Relaxed crystal structures

C4H4O4N4 (Pna21), relaxed in r2SCAN+rVV10:
{"group": "Pna2_1", "cell": {"a": 7.979, "b": 12.42, "c": 6.404}, "sites": [["C", "4a", 0.1513, 0.2016, 0], ["C", "4a", 0.1317, 0.5461, 0.1044], ["C", "4a", 0.1992, 0.1011, 0.9268], ["C", "4a", 0.2051, 0.7292, 0.2287], ["H", "4a", 0.0332, 0.5008, 0.1821], ["H", "4a", 0.0805, 0.5944, -0.0216], ["H", "4a", 0.1402, 0.7676, 0.1009], ["H", "4a", 0.2255, 0.4902, 0.0452], ["O", "4a", 0.025, 0.6919, 0.6867], ["O", "4a", 0.049, -0.014, 0.127], ["O", "4a", 0.0962, 0.1753, 0.3471], ["O", "4a", 0.2441, 0.9212, 0.9253], ["N", "4a", 0.0675, 0.2293, 0.1917], ["N", "4a", 0.1613, -0.0039, -0.0023], ["N", "4a", 0.2101, 0.2802, 0.877], ["N", "4a", 0.2081, 0.6212, 0.2512]]}

Sn(OH)F (P212121), relaxed in r2SCAN+rVV10:
{"group": "P2_12_12_1", "cell": {"a": 4.428, "b": 5.812, "c": 8.599}, "sites": [["Sn", "4a", 0.2614, -0.0003, 0.062], ["O", "4a", -0.0908, 0.8434, 0.4151], ["H", "4a", 0.2183, 0.4404, 0.1519], ["F", "4a", 0.0342, 0.4079, 0.7552]]}

Yb(OH)Cl (P63mc), relaxed in r2SCAN+rVV10:
{"group": "P6_3mc", "cell": {"a": 3.849, "c": 9.632}, "sites": [["Yb", "2b", "1/3", "2/3", 0], ["O", "2a", 0, 0, 0.0687], ["H", "2a", 0, 0, 0.1691], ["Cl", "2b", "1/3", "2/3", 0.3125]]}

NaSrHO (P4/nmm), relaxed in r2SCAN:
{"group": "P4/nmm", "origin": 2, "cell": {"a": 3.588, "c": 9.908}, "sites": [["Sr", "2c", 0.25, 0.25, 0.1295], ["O", "2c", 0.25, 0.25, 0.8711], ["H", "2c", 0.25, 0.25, 0.3868], ["Na", "2c", 0.25, 0.25, 0.6214]]}

KBaHO (P4/nmm), relaxed in r2SCAN:
{"group": "P4/nmm", "origin": 2, "cell": {"a": 3.901, "c": 11.316}, "sites": [["Ba", "2c", 0.25, 0.25, 0.1207], ["O", "2c", 0.25, 0.25, 0.8877], ["H", "2c", 0.25, 0.25, 0.3767], ["K", "2c", 0.25, 0.25, 0.6291]]}

NaBaHO (F-43m), relaxed in r2SCAN+rVV10:
{"group": "F-43m", "cell": {"a": 10.555}, "sites": [["Ba", "16e", 0.1224, 0.1224, 0.1224], ["O", "16e", 0.8796, 0.8796, 0.8796], ["H", "16e", 0.3842, 0.3842, 0.3842], ["Na", "16e", 0.6401, 0.6401, 0.6401]]}

CsBaHO (F-43m), relaxed in r2SCAN:
{"group": "F-43m", "cell": {"a": 11.834}, "sites": [["Ba", "16e", 0.1131, 0.1131, 0.1131], ["O", "16e", 0.896, 0.896, 0.896], ["H", "16e", 0.3634, 0.3634, 0.3634], ["Cs", "16e", 0.6322, 0.6322, 0.6322]]}

NaSrHO (Amm2), relaxed in r2SCAN:
{"group": "Amm2", "cell": {"a": 5.057, "b": 5.086, "c": 34.859}, "sites": [["Sr", "2a", 0, 0, 0], ["H", "2a", 0, 0, 0.072], ["Na", "2a", 0, 0, 0.1383], ["H", "2a", 0, 0, 0.2041], ["Sr", "2a", 0, 0, 0.2769], ["O", "2a", 0, 0, 0.3516], ["Sr", "2a", 0, 0, 0.4237], ["H", "2a", 0, 0, 0.5014], ["Na", "2a", 0, 0, 0.5737], ["H", "2a", 0, 0, 0.6387], ["Na", "2a", 0, 0, 0.7061], ["O", "2a", 0, 0, 0.7775], ["Sr", "2a", 0, 0, 0.8511], ["O", "2a", 0, 0, 0.9282], ["O", "2b", 0.5, 0, 0.9995], ["Na", "2b", 0.5, 0, 0.0672], ["H", "2b", 0.5, 0, 0.1376], ["Na", "2b", 0.5, 0, 0.2058], ["O", "2b", 0.5, 0, 0.2765], ["Sr", "2b", 0.5, 0, 0.3512], ["O", "2b", 0.5, 0, 0.4239], ["Na", "2b", 0.5, 0, 0.4988], ["H", "2b", 0.5, 0, 0.5704], ["Na", "2b", 0.5, 0, 0.6376], ["H", "2b", 0.5, 0, 0.7038], ["Sr", "2b", 0.5, 0, 0.777], ["O", "2b", 0.5, 0, 0.8503], ["Sr", "2b", 0.5, 0, 0.9284]]}

NaCaHO (Cm), relaxed in r2SCAN+rVV10:
{"group": "Cm", "cell": {"a": 9.516, "b": 9.558, "c": 23.976, "beta": 89.96}, "sites": [["O", "2a", 0.51, 0, 0.497], ["Ca", "2a", 0.7377, 0, 0.4975], ["H", "2a", -0.0049, 0, 0.5016], ["Na", "2a", 0.2641, 0, 0.5031], ["Na", "4b", -0.0012, 0.2555, 0.4957], ["H", "4b", 0.2509, 0.254, 0.498], ["Na", "2a", -0.006, 0, 0.3968], ["H", "2a", 0.2494, 0, 0.3982], ["Ca", "2a", 0.5017, 0, 0.4008], ["O", "2a", 0.7441, 0, 0.4008], ["O", "4b", -0.0023, 0.2562, 0.3958], ["Ca", "4b", 0.2492, 0.2588, 0.3958], ["Ca", "2a", -0.0009, 0, -0.0014], ["O", "2a", 0.2491, 0, -0.0013], ["Ca", "2a", 0.4991, 0, -0.0014], ["O", "2a", 0.749, 0, -0.0013], ["O", "4b", -0.0009, 0.2501, -0.0014], ["Ca", "4b", 0.2491, 0.25, -0.0014], ["O", "2a", -0.0012, 0, 0.0972], ["Ca", "2a", 0.2491, 0, 0.0977], ["O", "2a", 0.499, 0, 0.0975], ["Ca", "2a", 0.7487, 0, 0.0976], ["Ca", "4b", -0.0011, 0.2502, 0.0978], ["O", "4b", 0.2489, 0.2501, 0.0978], ["Ca", "2a", -0.002, 0, 0.1972], ["O", "2a", 0.2491, 0, 0.1977], ["Ca", "2a", 0.4994, 0, 0.1981], ["O", "2a", 0.7483, 0, 0.1981], ["O", "4b", -0.0013, 0.2505, 0.1973], ["Ca", "4b", 0.2488, 0.2507, 0.1975], ["O", "2a", -0.0002, 0, 0.2942], ["Ca", "2a", 0.2467, 0, 0.2941], ["O", "2a", 0.497, 0, 0.2976], ["Ca", "2a", 0.7507, 0, 0.2977], ["Ca", "4b", -0.0013, 0.2484, 0.2989], ["O", "4b", 0.2486, 0.2491, 0.299], ["Na", "2a", 0.0025, 0, 0.5995], ["H", "2a", 0.2484, 0, 0.6], ["Na", "2a", 0.4968, 0, 0.5942], ["H", "2a", 0.7524, 0, 0.5968], ["H", "4b", -0.0004, 0.2474, 0.5998], ["Na", "4b", 0.2497, 0.2471, 0.6009], ["H", "2a", -0.0009, 0, 0.699], ["Na", "2a", 0.2506, 0, 0.6993], ["H", "2a", 0.5002, 0, 0.6982], ["Na", "2a", 0.749, 0, 0.6987], ["Na", "4b", -0.0003, 0.2507, 0.6987], ["H", "4b", 0.2496, 0.2504, 0.699], ["Na", "2a", -0.0007, 0, 0.7983], ["H", "2a", 0.2496, 0, 0.7985], ["Na", "2a", 0.4997, 0, 0.7984], ["H", "2a", 0.7493, 0, 0.7985], ["H", "4b", -0.0006, 0.2501, 0.7985], ["Na", "4b", 0.2495, 0.2502, 0.7985], ["H", "2a", -0.0008, 0, 0.8972], ["Na", "2a", 0.2493, 0, 0.8985], ["H", "2a", 0.4992, 0, 0.8973], ["Na", "2a", 0.7493, 0, 0.8985], ["Na", "4b", -0.0007, 0.25, 0.8985], ["H", "4b", 0.2492, 0.25, 0.8973]]}

NaCaHO (Pm), relaxed in r2SCAN:
{"group": "Pm", "cell": {"a": 7.585, "b": 4.78, "c": 30.409, "beta": 90.02}, "sites": [["O", "1b", 0.985, 0.5, 0.497], ["Na", "1a", 0.0073, 0, 0.5012], ["Ca", "1b", 0.7078, 0.5, 0.4751], ["H", "1a", 0.6904, 0, 0.4735], ["Ca", "1a", 0.0197, 0, 0.0017], ["O", "1b", 0.0181, 0.5, 0.0019], ["Ca", "1b", 0.3093, 0.5, 0.026], ["O", "1a", 0.3081, 0, 0.0261], ["Ca", "1a", 0.6019, 0, 0.0512], ["O", "1b", 0.6034, 0.5, 0.0516], ["Ca", "1b", 0.9041, 0.5, 0.0736], ["O", "1a", 0.9052, 0, 0.0739], ["Ca", "1a", 0.2058, 0, 0.1005], ["O", "1b", 0.2066, 0.5, 0.1005], ["Ca", "1b", 0.5067, 0.5, 0.1253], ["O", "1a", 0.5067, 0, 0.1251], ["Ca", "1a", 0.8066, 0, 0.1498], ["O", "1b", 0.8068, 0.5, 0.1502], ["Ca", "1b", 0.1059, 0.5, 0.1747], ["O", "1a", 0.1059, 0, 0.175], ["Ca", "1a", 0.4065, 0, 0.2], ["O", "1b", 0.4063, 0.5, 0.2001], ["Ca", "1b", 0.7065, 0.5, 0.2249], ["O", "1a", 0.7066, 0, 0.2249], ["Ca", "1a", 0.0065, 0, 0.2496], ["O", "1b", 0.006, 0.5, 0.2501], ["Ca", "1b", 0.3066, 0.5, 0.2748], ["O", "1a", 0.307, 0, 0.2746], ["Ca", "1a", 0.6057, 0, 0.2996], ["O", "1b", 0.6072, 0.5, 0.3], ["Ca", "1b", 0.908, 0.5, 0.3247], ["O", "1a", 0.9052, 0, 0.3249], ["Ca", "1a", 0.207, 0, 0.3493], ["O", "1b", 0.206, 0.5, 0.349], ["Ca", "1b", 0.5043, 0.5, 0.3751], ["O", "1a", 0.5084, 0, 0.3758], ["Ca", "1a", 0.8135, 0, 0.3975], ["O", "1b", 0.8026, 0.5, 0.4008], ["Ca", "1b", 0.1014, 0.5, 0.4281], ["O", "1a", 0.1073, 0, 0.4222], ["Ca", "1a", 0.3889, 0, 0.4478], ["O", "1b", 0.4105, 0.5, 0.4491], ["Na", "1b", 0.2829, 0.5, 0.5234], ["H", "1a", 0.3146, 0, 0.5248], ["Na", "1a", 0.6009, 0, 0.555], ["H", "1b", 0.6016, 0.5, 0.5494], ["Na", "1b", 0.9131, 0.5, 0.5715], ["H", "1a", 0.9, 0, 0.5768], ["Na", "1a", 0.2015, 0, 0.6008], ["H", "1b", 0.2072, 0.5, 0.6009], ["Na", "1b", 0.5035, 0.5, 0.6257], ["H", "1a", 0.5015, 0, 0.6263], ["Na", "1a", 0.8053, 0, 0.6505], ["H", "1b", 0.8024, 0.5, 0.6504], ["Na", "1b", 0.1025, 0.5, 0.675], ["H", "1a", 0.104, 0, 0.6758], ["Na", "1a", 0.4031, 0, 0.7005], ["H", "1b", 0.4031, 0.5, 0.7008], ["Na", "1b", 0.7035, 0.5, 0.7251], ["H", "1a", 0.7034, 0, 0.7256], ["Na", "1a", 0.0037, 0, 0.7502], ["H", "1b", 0.0035, 0.5, 0.7505], ["Na", "1b", 0.3033, 0.5, 0.7753], ["H", "1a", 0.3034, 0, 0.7757], ["Na", "1a", 0.6031, 0, 0.7999], ["H", "1b", 0.6031, 0.5, 0.8004], ["Na", "1b", 0.904, 0.5, 0.825], ["H", "1a", 0.9038, 0, 0.8252], ["Na", "1a", 0.2039, 0, 0.8503], ["H", "1b", 0.2034, 0.5, 0.8509], ["Na", "1b", 0.5037, 0.5, 0.8754], ["H", "1a", 0.5036, 0, 0.8756], ["Na", "1a", 0.802, 0, 0.8984], ["H", "1b", 0.8024, 0.5, 0.8993], ["Na", "1b", 0.099, 0.5, 0.9263], ["H", "1a", 0.1016, 0, 0.9253], ["Na", "1a", 0.4094, 0, 0.9502], ["H", "1b", 0.4108, 0.5, 0.9501], ["Na", "1b", 0.7196, 0.5, 0.9764], ["H", "1a", 0.7149, 0, 0.9755]]}

NaCaHO (Pm), relaxed in r2SCAN+rVV10:
{"group": "Pm", "cell": {"a": 7.56, "b": 4.765, "c": 30.29, "beta": 90.01}, "sites": [["O", "1b", 0.985, 0.5, 0.497], ["Na", "1a", 0.0069, 0, 0.501], ["Ca", "1b", 0.7072, 0.5, 0.4751], ["H", "1a", 0.6902, 0, 0.4735], ["Ca", "1a", 0.0189, 0, 0.0012], ["O", "1b", 0.0174, 0.5, 0.0013], ["Ca", "1b", 0.3089, 0.5, 0.0255], ["O", "1a", 0.3077, 0, 0.0256], ["Ca", "1a", 0.6017, 0, 0.0507], ["O", "1b", 0.6032, 0.5, 0.051], ["Ca", "1b", 0.9038, 0.5, 0.0732], ["O", "1a", 0.9049, 0, 0.0735], ["Ca", "1a", 0.2054, 0, 0.1001], ["O", "1b", 0.2062, 0.5, 0.1001], ["Ca", "1b", 0.5063, 0.5, 0.1249], ["O", "1a", 0.5063, 0, 0.1248], ["Ca", "1a", 0.8062, 0, 0.1494], ["O", "1b", 0.8064, 0.5, 0.1498], ["Ca", "1b", 0.1054, 0.5, 0.1744], ["O", "1a", 0.1055, 0, 0.1747], ["Ca", "1a", 0.4061, 0, 0.1996], ["O", "1b", 0.4059, 0.5, 0.1998], ["Ca", "1b", 0.7061, 0.5, 0.2246], ["O", "1a", 0.7061, 0, 0.2247], ["Ca", "1a", 0.006, 0, 0.2493], ["O", "1b", 0.0055, 0.5, 0.2498], ["Ca", "1b", 0.306, 0.5, 0.2746], ["O", "1a", 0.3065, 0, 0.2744], ["Ca", "1a", 0.6052, 0, 0.2994], ["O", "1b", 0.6066, 0.5, 0.2997], ["Ca", "1b", 0.9073, 0.5, 0.3245], ["O", "1a", 0.9047, 0, 0.3246], ["Ca", "1a", 0.2064, 0, 0.3491], ["O", "1b", 0.2054, 0.5, 0.3489], ["Ca", "1b", 0.5037, 0.5, 0.375], ["O", "1a", 0.5078, 0, 0.3757], ["Ca", "1a", 0.8128, 0, 0.3974], ["O", "1b", 0.8021, 0.5, 0.4007], ["Ca", "1b", 0.1011, 0.5, 0.4279], ["O", "1a", 0.1066, 0, 0.4221], ["Ca", "1a", 0.3885, 0, 0.4478], ["O", "1b", 0.4101, 0.5, 0.4491], ["Na", "1b", 0.2826, 0.5, 0.5233], ["H", "1a", 0.3142, 0, 0.5248], ["Na", "1a", 0.6007, 0, 0.5547], ["H", "1b", 0.6008, 0.5, 0.5493], ["Na", "1b", 0.9126, 0.5, 0.5715], ["H", "1a", 0.8996, 0, 0.5765], ["Na", "1a", 0.2011, 0, 0.6005], ["H", "1b", 0.2069, 0.5, 0.6006], ["Na", "1b", 0.5031, 0.5, 0.6255], ["H", "1a", 0.5012, 0, 0.626], ["Na", "1a", 0.8049, 0, 0.6502], ["H", "1b", 0.8022, 0.5, 0.65], ["Na", "1b", 0.1022, 0.5, 0.6747], ["H", "1a", 0.1036, 0, 0.6755], ["Na", "1a", 0.4027, 0, 0.7002], ["H", "1b", 0.4028, 0.5, 0.7005], ["Na", "1b", 0.7032, 0.5, 0.7248], ["H", "1a", 0.7031, 0, 0.7253], ["Na", "1a", 0.0034, 0, 0.7499], ["H", "1b", 0.0032, 0.5, 0.7502], ["Na", "1b", 0.303, 0.5, 0.775], ["H", "1a", 0.3031, 0, 0.7754], ["Na", "1a", 0.6028, 0, 0.7996], ["H", "1b", 0.6029, 0.5, 0.8001], ["Na", "1b", 0.9036, 0.5, 0.8246], ["H", "1a", 0.9036, 0, 0.8248], ["Na", "1a", 0.2036, 0, 0.85], ["H", "1b", 0.2031, 0.5, 0.8505], ["Na", "1b", 0.5034, 0.5, 0.875], ["H", "1a", 0.5033, 0, 0.8752], ["Na", "1a", 0.8016, 0, 0.8981], ["H", "1b", 0.8021, 0.5, 0.899], ["Na", "1b", 0.0989, 0.5, 0.9258], ["H", "1a", 0.1015, 0, 0.9248], ["Na", "1a", 0.4091, 0, 0.9497], ["H", "1b", 0.4105, 0.5, 0.9496], ["Na", "1b", 0.719, 0.5, 0.9759], ["H", "1a", 0.7141, 0, 0.9749]]}

NaCaHO (P4/nmm), relaxed in r2SCAN+rVV10:
{"group": "P4/nmm", "origin": 2, "cell": {"a": 3.367, "c": 19.152}, "sites": [["Ca", "2c", 0.25, 0.25, 0.0626], ["O", "2c", 0.25, 0.25, 0.1866], ["Na", "2c", 0.25, 0.25, 0.3121], ["H", "2c", 0.25, 0.25, 0.4375], ["Na", "2c", 0.25, 0.25, 0.5624], ["H", "2c", 0.25, 0.25, 0.6864], ["Ca", "2c", 0.25, 0.25, 0.8133], ["O", "2c", 0.25, 0.25, 0.9372]]}

NaCaHO (P21/m), relaxed in r2SCAN+rVV10:
{"group": "P2_1/m", "cell": {"a": 7.565, "b": 4.763, "c": 30.259, "beta": 89.93}, "sites": [["Ca", "2e", 0.6496, 0.25, 0.0125], ["O", "2e", 0.6498, 0.75, 0.0127], ["Ca", "2e", 0.9497, 0.75, 0.0373], ["O", "2e", 0.9499, 0.25, 0.0373], ["Ca", "2e", 0.2503, 0.25, 0.0627], ["O", "2e", 0.25, 0.75, 0.0626], ["Ca", "2e", 0.5492, 0.75, 0.0877], ["O", "2e", 0.5491, 0.25, 0.0874], ["Ca", "2e", 0.849, 0.25, 0.1122], ["O", "2e", 0.8491, 0.75, 0.1125], ["Ca", "2e", 0.1497, 0.75, 0.137], ["O", "2e", 0.1489, 0.25, 0.1372], ["Ca", "2e", 0.4512, 0.25, 0.164], ["O", "2e", 0.4502, 0.75, 0.1638], ["Ca", "2e", 0.7531, 0.75, 0.1865], ["O", "2e", 0.7517, 0.25, 0.1863], ["Ca", "2e", 0.0458, 0.25, 0.2117], ["O", "2e", 0.0469, 0.75, 0.2118], ["Ca", "2e", 0.3356, 0.75, 0.2361], ["O", "2e", 0.3372, 0.25, 0.2361], ["Na", "2e", 0.6355, 0.25, 0.2613], ["H", "2e", 0.6403, 0.75, 0.2626], ["Na", "2e", 0.9452, 0.75, 0.2875], ["H", "2e", 0.9439, 0.25, 0.288], ["Na", "2e", 0.2552, 0.25, 0.3115], ["H", "2e", 0.2527, 0.75, 0.3128], ["Na", "2e", 0.5523, 0.75, 0.3392], ["H", "2e", 0.5518, 0.25, 0.3387], ["Na", "2e", 0.8504, 0.25, 0.3623], ["H", "2e", 0.8505, 0.75, 0.3625], ["Na", "2e", 0.1501, 0.75, 0.3874], ["H", "2e", 0.1505, 0.25, 0.3872], ["Na", "2e", 0.4498, 0.25, 0.4127], ["H", "2e", 0.4501, 0.75, 0.4129], ["Na", "2e", 0.7507, 0.75, 0.4378], ["H", "2e", 0.7506, 0.25, 0.4376], ["Na", "2e", 0.0501, 0.25, 0.4624], ["H", "2e", 0.0502, 0.75, 0.4625], ["Na", "2e", 0.3499, 0.75, 0.4875], ["H", "2e", 0.3498, 0.25, 0.4875]]}
